Relaxed structures from a DFT study of an O vacancy holding one H in amorphous InGaZnO4 (cooled at 270 K/ps)

They can include metastable forms and reference structures, such as a clean host or a free molecule. Learned potentials proposed many of the starting structures, and made any amorphous part.

A periodic cell (24 Ga, 1 H, 24 In, 95 O and 24 Zn atoms, charge +1), relaxed in r2SCAN:
168
Lattice="12.9055 0 0 0 12.9055 0 0 0 12.9055" pbc="T T T"
Zn 11.656 1.998 0.06
O 6.071 9.626 0.151
Zn 10.98 11.139 0.214
Ga 3.967 2.82 0.322
In 10.198 7.682 0.254
O 0.44 1.014 0.393
O 2.961 9.886 0.613
O 10.67 5.677 0.752
In 3.724 6.249 0.77
In 0.414 6.965 0.789
Zn 1.423 11.283 0.779
O 12.625 10.528 0.938
O 5.517 12.465 0.931
O 7.774 4.114 0.973
O 0.966 4.926 0.992
O 8.46 8.509 1.279
O 9.216 11.261 1.295
In 9.494 0.523 1.649
O 5.336 2.622 1.629
Zn 9.583 4.334 1.582
O 10.463 2.564 1.652
O 2.78 2.35 1.918
O 11.673 7.906 1.874
Ga 1.194 1.274 2.044
In 6.485 8.6 1.988
O 4.567 7.759 2.074
Ga 3.1 8.948 2.199
Ga 6.761 3.588 2.344
O 1.799 7.638 2.272
O 1.837 12.47 2.286
O 3.628 5.186 2.58
Zn 12.274 9.642 2.591
Zn 6.432 11.993 2.623
In 1.777 4.206 2.796
Zn 9.068 9.891 2.767
O 0.368 2.598 3.037
O 7.966 0.241 3.057
Zn 10.671 6.783 3.104
O 11.032 0.441 3.191
In 4.355 1.699 3.2
O 9.373 5.396 3.196
O 7.09 10.226 3.239
O 6.412 5.074 3.471
H 7.099 2.628 3.581
O 3.644 9.972 3.586
In 11.265 2.561 3.719
O 10.747 10.28 3.841
O 4.882 12.681 3.78
In 4.661 6.445 3.895
In 2.871 11.836 3.934
Ga 7.994 6.269 4.015
O 6.524 7.565 3.953
O 0.681 9.411 4.016
O 9.153 7.904 4.093
In 1.211 7.381 4.259
Ga 11.102 12.009 4.39
O 1.525 5.314 4.579
O 12.032 7.076 4.624
Ga 8.493 0.728 4.721
O 9.355 2.308 4.721
O 2.442 0.852 4.764
O 4.536 2.838 4.872
O 3.221 7.712 5.1
O 12.838 12.035 5.107
O 11.098 4.171 5.199
In 6.964 9.208 5.218
In 6.152 4.025 5.366
In 10.452 8.684 5.527
Ga 3.623 9.467 5.61
Ga 0.512 10.322 5.579
Zn 5.489 12.209 5.596
O 7.925 5.351 5.707
O 9.948 12.709 5.726
Ga 0.916 0.539 5.759
O 12.652 1.97 5.806
Ga 11.687 5.751 5.849
O 5.265 10.314 5.817
O 2.299 10.783 5.847
O 7.25 0.112 5.947
O 4.772 5.547 5.877
Zn 2.753 5.222 6.079
O 8.718 9.888 6.057
Zn 3.41 1.991 6.16
In 9.203 3.744 6.239
O 12.084 9.56 6.563
O 10.356 6.748 6.722
Zn 10.978 1.191 6.847
O 7.106 2.874 6.834
Ga 0.437 3.335 6.864
O 4.774 0.579 7.025
O 2.331 3.432 6.963
O 6.62 7.903 6.954
O 0.063 5.116 7.063
Zn 8.206 6.578 7.244
In 8.723 11.613 7.155
O 1.854 0.56 7.4
In 4.824 6.988 7.516
Ga 6.614 1.17 7.562
O 10.116 2.661 7.696
O 3.644 8.858 7.693
O 12.156 0.133 7.932
O 2.971 6.126 7.867
Ga 3.486 0.122 8.284
Zn 11.536 9.801 8.375
Zn 2.137 7.88 8.522
O 7.543 12.707 8.484
O 0.019 2.809 8.622
O 8.134 5.094 8.589
Zn 10.6 6.88 8.631
O 8.693 7.905 8.626
O 9.993 10.999 8.618
Ga 0.634 1.099 8.716
O 0.383 7.313 8.714
Zn 2.925 4.343 8.777
Ga 7.041 8.607 8.838
O 6.205 10.341 8.839
Zn 6.738 3.79 8.907
Ga 0.229 5.529 8.922
O 3.268 11.374 9.006
Ga 4.398 9.889 9.072
O 6.243 1.952 9.227
O 3.24 1.413 9.516
O 11.38 5.222 9.484
O 5.562 7.619 9.462
In 10.925 3.044 9.597
O 4.625 4.085 9.602
O 11.105 8.411 9.586
In 11.222 12.295 9.666
O 12.494 10.709 9.919
Ga 6.934 11.737 9.934
O 1.515 4.824 10.011
O 10.396 1.14 10.21
Ga 4.689 2.267 10.168
In 1.552 11.149 10.247
O 1.739 9.059 10.262
O 0.707 0.307 10.354
Ga 8.448 5.342 10.409
Zn 9.419 8.596 10.447
Zn 12.81 8.258 10.467
O 7.458 8.97 10.846
O 9.509 3.864 11.038
O 6.916 4.467 10.963
O 4.362 9.55 10.959
O 5.609 12.33 11.104
Zn 5.133 5.194 11.193
O 8.287 11.705 11.167
O 9.383 6.663 11.26
Ga 5.805 8.334 11.407
Zn 9.188 0.487 11.514
O 12.267 3.416 11.693
In 11.124 5.235 11.692
Zn 2.775 8.627 11.816
Ga 1.619 0.819 11.877
O 5.163 2.07 11.948
O 12.202 7.125 11.947
O 2.503 2.371 12.034
In 1.425 4.178 11.973
O 10.118 9.529 12.143
O 2.426 12.018 12.055
Zn 7.843 3.235 12.185
O 5.228 6.833 12.236
Ga 6.198 0.62 12.476
O 3.727 4.515 12.522
O 2.191 7.012 12.513
In 4.502 11.099 12.544
In 8.148 10.195 12.64
O 7.883 1.323 12.701
O 10.67 0.214 12.82

A periodic cell (24 Ga, 1 H, 24 In, 95 O and 24 Zn atoms, charge +1), relaxed in HSE06:
168
Lattice="12.9055 0 0 0 12.9055 0 0 0 12.9055" pbc="T T T"
Zn 11.662 1.997 0.071
O 6.084 9.625 0.146
Zn 10.979 11.124 0.218
Ga 3.974 2.824 0.326
In 10.189 7.661 0.263
O 0.45 1.017 0.403
O 2.973 9.908 0.62
O 10.638 5.668 0.732
In 3.74 6.255 0.76
In 0.429 6.963 0.789
Zn 1.421 11.301 0.792
O 5.518 12.452 0.916
O 7.77 4.085 0.986
O 0.989 4.937 0.991
O 12.626 10.533 0.951
O 8.457 8.5 1.285
O 9.206 11.256 1.276
O 5.328 2.622 1.639
Zn 9.574 4.331 1.591
In 9.514 0.51 1.659
O 10.461 2.556 1.668
O 2.787 2.362 1.946
O 11.674 7.881 1.86
In 6.49 8.603 1.979
Ga 1.199 1.293 2.051
O 4.574 7.773 2.074
Ga 3.102 8.95 2.192
O 1.784 7.664 2.275
O 1.826 12.489 2.302
Ga 6.75 3.588 2.354
O 3.629 5.218 2.571
Zn 12.27 9.618 2.59
Zn 6.427 11.998 2.617
In 1.789 4.22 2.79
Zn 9.056 9.904 2.757
O 7.978 0.236 3.045
O 0.366 2.623 3.025
Zn 10.673 6.782 3.122
O 11.032 0.44 3.202
In 4.364 1.715 3.212
O 9.363 5.401 3.195
O 7.077 10.219 3.235
O 6.408 5.064 3.486
H 7.073 2.611 3.595
O 3.607 9.994 3.577
In 11.271 2.561 3.708
O 10.736 10.283 3.838
O 4.866 12.697 3.78
In 4.667 6.452 3.889
O 6.53 7.561 3.941
In 2.859 11.856 3.934
Ga 7.996 6.266 4.025
O 0.659 9.389 4.031
O 9.159 7.889 4.117
In 1.212 7.374 4.251
Ga 11.097 12.005 4.394
O 1.554 5.322 4.565
O 12.046 7.051 4.621
Ga 8.489 0.729 4.708
O 9.365 2.298 4.714
O 2.418 0.835 4.792
O 4.528 2.843 4.88
O 3.223 7.723 5.082
O 12.82 12.028 5.131
O 11.085 4.17 5.192
In 6.952 9.197 5.213
In 6.136 4.036 5.374
In 10.436 8.688 5.534
Ga 3.61 9.48 5.562
Ga 0.496 10.312 5.576
Zn 5.482 12.211 5.599
O 7.926 5.344 5.712
O 9.934 12.71 5.715
Ga 0.899 0.523 5.796
O 12.665 1.98 5.801
O 5.256 10.305 5.791
O 2.283 10.776 5.835
O 7.245 0.123 5.933
O 4.778 5.571 5.867
Ga 11.679 5.744 5.85
O 8.696 9.895 6.037
Zn 2.766 5.22 6.082
Zn 3.396 1.983 6.159
In 9.194 3.737 6.205
O 12.068 9.548 6.556
O 10.365 6.755 6.725
Zn 10.975 1.218 6.81
O 7.089 2.879 6.822
Ga 0.447 3.338 6.858
O 4.77 0.575 7.035
O 2.332 3.437 6.968
O 6.619 7.9 6.953
O 0.058 5.111 7.058
In 8.706 11.614 7.127
Zn 8.214 6.577 7.255
O 1.857 0.58 7.422
In 4.822 7.015 7.512
Ga 6.607 1.172 7.555
O 10.085 2.665 7.676
O 3.639 8.858 7.721
O 12.17 0.185 7.904
O 2.995 6.126 7.869
Ga 3.486 0.133 8.301
Zn 11.534 9.818 8.377
Zn 2.141 7.867 8.545
O 7.515 12.68 8.457
O 12.902 2.831 8.615
O 8.136 5.104 8.603
Zn 10.629 6.886 8.633
O 8.702 7.929 8.618
O 10.001 11.039 8.564
Ga 0.636 1.134 8.727
Zn 2.948 4.355 8.791
O 0.402 7.264 8.751
Ga 7.04 8.594 8.847
Zn 6.743 3.796 8.907
Ga 0.232 5.482 8.929
O 6.198 10.321 8.855
O 3.261 11.385 9.018
Ga 4.388 9.902 9.079
O 6.268 1.95 9.224
O 3.271 1.432 9.52
O 11.381 5.206 9.486
O 5.58 7.588 9.463
In 10.884 3.048 9.564
O 4.652 4.083 9.602
O 11.124 8.422 9.585
In 11.213 12.331 9.597
O 12.492 10.777 9.87
Ga 6.938 11.724 9.926
O 1.521 4.792 10.023
O 10.411 1.148 10.218
Ga 4.722 2.27 10.168
In 1.538 11.166 10.243
O 0.737 0.336 10.349
O 1.711 9.085 10.284
Ga 8.457 5.334 10.415
Zn 9.428 8.572 10.449
Zn 12.815 8.213 10.475
O 7.458 8.951 10.85
O 9.521 3.858 11.03
O 6.933 4.462 10.972
O 4.364 9.54 10.958
O 8.294 11.679 11.149
O 5.619 12.312 11.104
Zn 5.153 5.188 11.206
O 9.396 6.652 11.252
Ga 5.804 8.326 11.398
Zn 9.199 0.459 11.517
O 12.28 3.432 11.728
In 11.128 5.221 11.693
Zn 2.758 8.663 11.829
Ga 1.624 0.817 11.888
O 5.158 2.058 11.952
In 1.42 4.159 11.984
O 12.217 7.087 11.958
O 2.499 2.369 12.072
O 2.413 12.012 12.051
Zn 7.845 3.222 12.19
O 5.244 6.833 12.245
O 10.112 9.496 12.156
Ga 6.196 0.608 12.466
O 3.739 4.516 12.53
O 2.211 7.043 12.541
In 4.514 11.088 12.54
In 8.153 10.178 12.627
O 7.876 1.309 12.668
O 10.666 0.212 12.835

A periodic cell (24 Ga, 24 In, 96 O and 24 Zn atoms), relaxed in r2SCAN:
168
Lattice="12.9055 0 0 0 12.9055 0 0 0 12.9055" pbc="T T T"
Zn 11.638 2.027 0.091
Ga 4.167 2.966 0.139
Zn 11.04 11.224 0.145
O 6.146 9.728 0.182
In 10.244 7.713 0.328
O 0.396 1.065 0.57
In 3.96 6.312 0.649
O 7.508 4.381 0.741
O 3.009 10.033 0.749
In 0.586 7.079 0.816
O 10.588 5.679 0.876
Zn 1.425 11.406 0.939
O 5.464 12.589 0.917
O 1.256 5.105 1.12
O 12.618 10.636 1.054
O 9.088 11.403 1.203
O 8.539 8.636 1.288
Zn 9.296 4.343 1.431
O 10.22 2.595 1.495
In 9.367 0.601 1.62
O 5.258 2.584 1.602
O 11.777 7.866 1.811
Ga 6.219 4.164 1.973
In 6.598 8.5 1.976
O 4.608 7.862 2.146
O 4.689 5.199 2.235
Ga 1.025 1.428 2.264
Ga 3.152 8.998 2.255
O 2.509 2.588 2.419
O 1.771 7.81 2.409
O 1.814 12.643 2.419
Zn 12.132 9.633 2.579
Zn 6.315 11.994 2.624
Zn 8.873 10.205 2.734
Zn 11.005 6.347 2.88
O 7.828 0.26 3.039
In 1.364 4.324 3.023
O 12.872 2.752 3.093
In 4.191 1.676 3.169
O 6.919 10.183 3.245
O 10.794 0.613 3.265
O 9.73 4.852 3.296
In 10.783 2.844 3.617
O 6.968 4.614 3.565
O 10.543 10.425 3.7
O 4.777 12.656 3.745
O 6.869 7.311 3.808
O 3.157 9.859 3.84
In 4.833 6.424 3.943
O 9.672 7.404 3.987
In 2.796 11.849 4.042
O 12.609 5.839 4.111
Ga 8.37 5.991 4.055
O 2.519 5.612 4.273
In 1.188 7.352 4.339
O 12.704 8.968 4.297
Ga 11.102 12.087 4.332
Ga 8.429 0.708 4.698
O 8.901 2.441 4.685
O 4.773 2.61 4.877
O 2.444 0.783 5.005
O 12.785 11.856 5.073
In 6.595 9.06 5.245
In 10.493 8.785 5.297
In 6.327 3.867 5.367
O 4.556 7.977 5.361
O 11.087 3.808 5.575
Zn 5.379 12.319 5.625
Ga 0.486 10.03 5.701
O 9.851 12.653 5.666
O 8.117 5.32 5.806
O 4.987 5.376 5.839
Ga 11.77 5.473 5.751
O 8.562 9.729 5.775
O 7.174 0.121 5.936
Ga 3.464 9.494 5.87
O 5.118 10.48 5.914
Ga 0.994 0.158 6.008
O 12.768 1.661 5.951
Zn 3.008 4.967 6.035
O 1.745 8.425 6.042
O 2.107 11.005 5.975
Zn 3.541 1.912 6.189
In 9.161 3.572 6.474
O 10.707 6.776 6.564
Zn 11.049 1.015 6.746
O 11.87 9.645 6.681
Ga 0.493 3.119 6.853
O 2.403 3.309 6.937
In 8.572 11.431 6.943
O 7.046 2.85 6.997
O 0.24 4.965 6.975
O 6.842 7.877 7.1
O 4.743 0.588 7.208
Zn 8.509 6.518 7.242
In 4.894 7.025 7.352
Ga 6.636 1.09 7.641
O 1.704 0.469 7.728
O 9.85 2.109 7.711
O 3.074 6.031 7.696
O 3.631 8.867 7.841
Zn 1.961 7.676 7.886
O 11.964 12.873 8.083
Zn 11.296 6.925 8.377
O 7.499 12.52 8.395
Ga 3.397 0.202 8.492
O 8.816 4.639 8.463
Zn 11.522 9.957 8.495
O 9.704 10.782 8.531
O 12.754 2.81 8.608
Zn 3.077 4.314 8.753
O 0.45 7.021 8.811
Ga 0.312 1.051 8.876
Zn 7.027 3.739 8.861
Ga 0.326 5.157 8.944
O 8.555 7.257 9.024
Ga 7.012 8.373 8.979
O 6.175 10.17 8.979
Ga 4.308 9.953 9.158
O 3.209 11.446 9.238
O 6.533 1.878 9.357
In 10.564 3.125 9.377
O 4.849 4.153 9.426
O 11.459 5.143 9.49
O 5.538 7.311 9.468
O 11.187 8.383 9.536
O 3.394 1.591 9.63
In 10.63 12.269 9.627
Ga 7.012 11.63 9.915
O 1.667 4.596 10.028
Ga 4.928 2.387 10.073
O 12.174 10.948 10.098
Ga 8.706 5.595 10.172
O 10.469 1.268 10.332
In 1.296 11.288 10.346
O 0.775 0.46 10.519
Zn 12.88 8.113 10.487
Zn 9.559 8.479 10.484
O 1.515 9.264 10.484
O 7.113 4.739 10.625
Zn 5.386 5.658 10.684
O 7.534 8.944 10.857
O 4.372 9.552 11.036
O 8.497 11.771 11.036
O 9.562 3.949 11.094
O 5.765 12.291 11.156
O 9.564 6.684 11.417
Zn 9.203 0.678 11.601
Ga 5.87 8.514 11.596
In 11.202 5.193 11.791
O 5.393 2.229 11.861
Zn 2.703 8.85 11.874
Zn 7.801 3.43 11.998
O 12.455 3.532 12.009
O 12.36 6.997 11.983
Ga 1.613 0.865 12.093
In 1.561 4.204 12.091
O 10.203 9.552 12.154
O 2.396 12.064 12.175
O 3.77 4.613 12.347
O 5.51 6.885 12.263
O 2.571 2.345 12.397
Ga 6.249 0.68 12.466
O 2.378 7.196 12.618
In 8.237 10.256 12.571
In 4.475 11.206 12.56
O 7.886 1.467 12.726
O 10.676 0.242 12.861

A periodic cell (24 Ga, 1 H, 24 In, 95 O and 24 Zn atoms, charge -1), relaxed in r2SCAN:
168
Lattice="12.9055 0 0 0 12.9055 0 0 0 12.9055" pbc="T T T"
Zn 11.771 1.93 0.057
O 6.056 9.656 0.192
Zn 10.96 11.214 0.153
In 10.218 7.701 0.345
O 0.56 0.92 0.373
Ga 4.088 2.866 0.375
O 2.934 9.931 0.625
Zn 1.373 11.345 0.738
In 0.418 6.96 0.816
In 3.655 6.31 0.861
O 12.584 10.569 0.908
O 7.975 4.116 0.963
O 10.711 5.685 1.02
O 5.519 12.502 0.959
O 1.138 5.001 1.104
O 8.46 8.576 1.293
O 9.175 11.354 1.263
In 9.444 0.588 1.639
O 10.595 2.473 1.638
O 5.518 2.804 1.625
Zn 9.703 4.203 1.743
O 11.721 7.931 1.898
Ga 1.433 1.246 1.964
O 3.012 2.311 1.983
O 4.567 7.832 2.145
In 6.514 8.563 2.075
O 1.858 7.67 2.24
Ga 3.117 9.031 2.23
Ga 6.849 3.919 2.346
O 1.943 12.424 2.265
O 3.712 5.203 2.644
Zn 12.24 9.695 2.568
Zn 9.043 9.977 2.731
Zn 6.482 12.026 2.694
O 0.56 2.534 2.945
In 1.911 4.172 2.858
O 6.572 5.655 2.924
O 11.14 0.224 3.02
O 7.859 0.469 3.049
Zn 10.711 6.592 3.024
In 4.736 1.821 3.238
O 7.107 10.247 3.246
O 9.438 5.101 3.543
In 11.522 2.271 3.615
H 7.149 3.114 3.674
O 3.62 10.008 3.659
O 4.918 12.748 3.844
In 4.77 6.48 3.918
O 9.246 7.729 3.929
O 10.675 10.241 3.858
Ga 7.962 6.321 4.034
O 0.631 9.412 3.987
In 2.925 11.891 3.976
In 1.211 7.387 4.204
O 6.513 7.741 4.183
Ga 11.027 11.988 4.402
O 9.584 2.132 4.458
O 1.493 5.319 4.563
O 12.019 7.09 4.582
O 2.364 0.753 4.901
Ga 8.268 0.787 4.853
O 4.618 2.92 4.94
O 11.586 4.103 5.101
O 3.108 7.721 5.139
O 12.726 11.952 5.215
In 9.408 3.907 5.44
In 10.463 8.576 5.432
In 6.922 9.384 5.367
O 7.354 12.094 5.547
Ga 0.454 10.249 5.589
O 12.646 1.843 5.652
O 7.82 5.302 5.699
Ga 3.509 9.438 5.691
Zn 5.452 12.172 5.689
O 9.915 12.728 5.719
O 4.722 5.643 5.828
Ga 11.791 5.777 5.826
Ga 0.859 0.397 5.914
O 2.207 10.762 5.911
O 5.125 10.271 5.968
O 7.295 1.871 6.139
Zn 3.35 2.015 6.052
Zn 2.733 5.27 6.066
In 6.02 3.926 6.229
O 8.792 9.584 6.233
Ga 0.296 3.422 6.512
O 12.079 9.415 6.602
Zn 10.878 1.303 6.683
O 10.365 6.648 6.732
O 2.246 3.429 6.823
O 0.153 5.217 7.031
In 8.71 11.511 7.046
O 4.748 0.55 7.072
O 6.684 7.858 7.144
O 10.023 2.904 7.19
Zn 8.312 6.316 7.349
O 1.775 0.584 7.54
In 4.814 6.962 7.566
Ga 6.55 1.131 7.659
O 3.524 8.756 7.798
O 12.065 0.361 7.885
O 2.97 6.052 7.912
Ga 3.426 0.125 8.32
O 12.845 3.037 8.367
Zn 11.472 9.903 8.372
O 7.398 12.573 8.377
Zn 11.051 6.827 8.554
Zn 2.001 7.659 8.612
O 9.937 11.08 8.59
Ga 0.506 1.35 8.715
Zn 2.912 4.234 8.715
O 8.392 4.712 8.667
Zn 6.509 4.034 8.901
O 6.159 10.208 8.934
Ga 0.153 5.011 8.977
O 0.289 6.929 8.969
Ga 6.979 8.415 8.985
O 3.214 11.347 8.999
O 8.452 7.26 9.099
Ga 4.324 9.838 9.098
O 6.327 2.065 9.221
In 10.029 3.308 9.188
O 11.273 5.091 9.538
O 11.049 8.438 9.523
O 3.323 1.359 9.627
O 5.441 7.525 9.608
In 11.091 12.506 9.565
O 4.533 4.077 9.733
O 12.377 10.923 9.834
O 10.054 1.317 9.93
Ga 6.898 11.668 9.917
O 1.557 4.561 10.056
Ga 4.752 2.272 10.219
In 1.445 11.187 10.171
O 0.661 0.489 10.317
O 1.557 9.065 10.266
Ga 8.399 5.611 10.37
Zn 12.727 8.099 10.521
Zn 9.445 8.457 10.543
O 6.861 4.703 10.907
O 7.443 8.926 10.908
O 4.284 9.563 11.002
O 9.398 3.942 11.127
O 8.266 11.731 11.139
O 5.616 12.341 11.121
Zn 5.051 5.331 11.218
Zn 9.143 0.58 11.441
O 9.42 6.648 11.525
Ga 5.744 8.385 11.522
Ga 1.7 0.854 11.792
In 11.056 5.111 11.831
Zn 2.672 8.686 11.814
O 5.287 2.124 11.982
O 12.395 3.514 12.011
O 12.122 7.046 12.026
O 2.391 12.002 11.961
O 2.604 2.361 12.14
In 1.52 4.192 12.081
Zn 7.773 3.359 12.152
O 10.114 9.538 12.162
O 5.178 6.895 12.366
Ga 6.253 0.612 12.5
O 2.161 7.027 12.48
O 3.748 4.56 12.609
In 8.136 10.219 12.632
In 4.476 11.137 12.566
O 10.661 0.256 12.684
O 7.91 1.369 12.711

A periodic cell (24 Ga, 1 H, 24 In, 95 O and 24 Zn atoms, charge -1), relaxed in HSE06:
168
Lattice="12.9055 0 0 0 12.9055 0 0 0 12.9055" pbc="T T T"
Zn 11.764 1.931 0.068
O 6.068 9.652 0.178
Zn 10.956 11.197 0.166
O 0.557 0.925 0.389
Ga 4.072 2.861 0.386
In 10.201 7.675 0.35
O 2.94 9.947 0.64
In 0.415 6.961 0.822
Zn 1.373 11.354 0.766
O 7.915 4.135 0.926
In 3.678 6.313 0.853
O 12.584 10.568 0.922
O 10.69 5.675 0.992
O 5.527 12.475 0.951
O 1.102 5.001 1.105
O 8.447 8.564 1.297
O 9.175 11.338 1.257
O 10.562 2.482 1.639
O 5.495 2.799 1.637
In 9.479 0.565 1.664
Zn 9.648 4.21 1.688
O 11.703 7.902 1.892
Ga 1.421 1.268 1.974
O 2.999 2.326 2.001
O 4.559 7.848 2.14
In 6.498 8.599 2.06
Ga 3.096 9.024 2.227
Ga 6.837 3.916 2.338
O 1.816 7.698 2.264
O 1.921 12.45 2.29
O 3.658 5.24 2.642
Zn 12.228 9.667 2.572
Zn 9.036 9.973 2.737
Zn 6.49 12.045 2.696
O 0.552 2.552 2.947
In 1.873 4.201 2.86
O 6.507 5.623 2.947
Zn 10.69 6.548 3.038
O 11.154 0.27 3.053
O 7.897 0.457 3.056
O 7.097 10.25 3.245
In 4.713 1.851 3.253
O 9.303 5.117 3.449
In 11.504 2.35 3.591
H 7.18 3.077 3.644
O 3.591 10.043 3.631
O 4.91 12.78 3.846
In 4.758 6.484 3.898
O 9.251 7.718 3.946
O 10.676 10.267 3.859
Ga 7.924 6.331 4.007
O 0.612 9.413 4.006
In 2.924 11.931 3.971
O 6.508 7.746 4.143
In 1.196 7.392 4.218
Ga 11.03 12.009 4.412
O 9.607 2.107 4.524
O 1.505 5.326 4.586
O 12.03 7.068 4.594
O 11.421 4.194 4.803
O 2.391 0.777 4.931
Ga 8.27 0.788 4.867
O 4.663 2.939 4.949
O 3.101 7.745 5.112
O 12.732 12 5.232
In 9.37 3.932 5.372
In 10.478 8.552 5.425
In 6.924 9.346 5.364
O 7.358 12.102 5.539
Ga 3.506 9.47 5.587
Ga 0.447 10.285 5.581
O 12.726 1.962 5.699
O 7.815 5.317 5.688
Zn 5.462 12.158 5.681
O 9.925 12.729 5.742
O 4.738 5.694 5.816
Ga 11.797 5.681 5.772
Ga 0.867 0.445 5.914
O 5.13 10.252 5.925
O 2.211 10.778 5.878
Zn 3.461 1.976 6.087
Zn 2.784 5.272 6.055
O 7.32 1.859 6.17
O 8.792 9.579 6.193
In 6.015 3.974 6.256
Zn 10.876 1.392 6.615
O 12.067 9.44 6.576
Ga 0.531 3.348 6.689
O 10.394 6.607 6.705
O 2.408 3.43 6.888
O 0.095 5.096 7.019
In 8.702 11.494 7.014
O 4.743 0.528 7.087
O 6.668 7.878 7.139
O 10.136 3.043 7.159
Zn 8.35 6.286 7.351
O 1.763 0.549 7.557
In 4.803 7.008 7.555
Ga 6.559 1.118 7.669
O 3.515 8.759 7.833
O 12.034 0.452 7.876
O 2.98 6.066 7.896
Ga 3.416 0.098 8.335
Zn 11.467 9.885 8.362
O 7.39 12.541 8.366
O 0.139 3.025 8.501
Zn 11.082 6.805 8.513
Zn 2.002 7.67 8.599
O 9.909 11.051 8.555
O 8.399 4.7 8.677
Ga 0.522 1.287 8.769
Zn 2.942 4.302 8.783
Zn 6.505 4.015 8.913
O 0.287 6.922 8.901
Ga 0.167 5.013 9.014
Ga 6.973 8.402 8.983
O 6.145 10.193 8.952
O 3.191 11.331 9.026
O 8.441 7.248 9.088
Ga 4.313 9.835 9.12
O 6.318 2.039 9.229
In 10.011 3.311 9.173
O 11.292 5.072 9.541
O 11.054 8.412 9.503
In 11.029 12.506 9.468
O 3.328 1.323 9.643
O 5.443 7.515 9.605
O 12.372 10.979 9.745
O 4.541 4.048 9.78
O 10.029 1.311 9.915
Ga 6.906 11.648 9.917
O 1.588 4.703 10.12
Ga 4.748 2.244 10.227
In 1.42 11.182 10.195
O 1.519 9.073 10.302
O 0.678 0.443 10.358
Ga 8.406 5.602 10.367
Zn 12.72 8.054 10.505
Zn 9.455 8.431 10.535
O 6.874 4.697 10.898
O 7.444 8.908 10.903
O 4.281 9.546 11.017
O 9.414 3.938 11.117
O 8.278 11.701 11.13
O 5.629 12.312 11.128
Zn 5.072 5.303 11.253
Zn 9.15 0.555 11.453
O 9.428 6.638 11.515
Ga 5.746 8.371 11.51
Ga 1.707 0.838 11.821
In 11.062 5.105 11.822
Zn 2.652 8.709 11.835
O 5.241 2.083 11.996
O 12.394 3.512 12.014
O 12.14 7.013 12.024
O 2.388 11.988 11.979
Zn 7.782 3.341 12.131
In 1.505 4.183 12.101
O 2.578 2.363 12.161
O 10.112 9.504 12.17
O 5.194 6.889 12.372
Ga 6.243 0.598 12.498
O 2.174 7.059 12.536
O 3.741 4.555 12.632
In 8.147 10.197 12.623
In 4.487 11.12 12.567
O 10.647 0.255 12.717
O 7.887 1.366 12.67
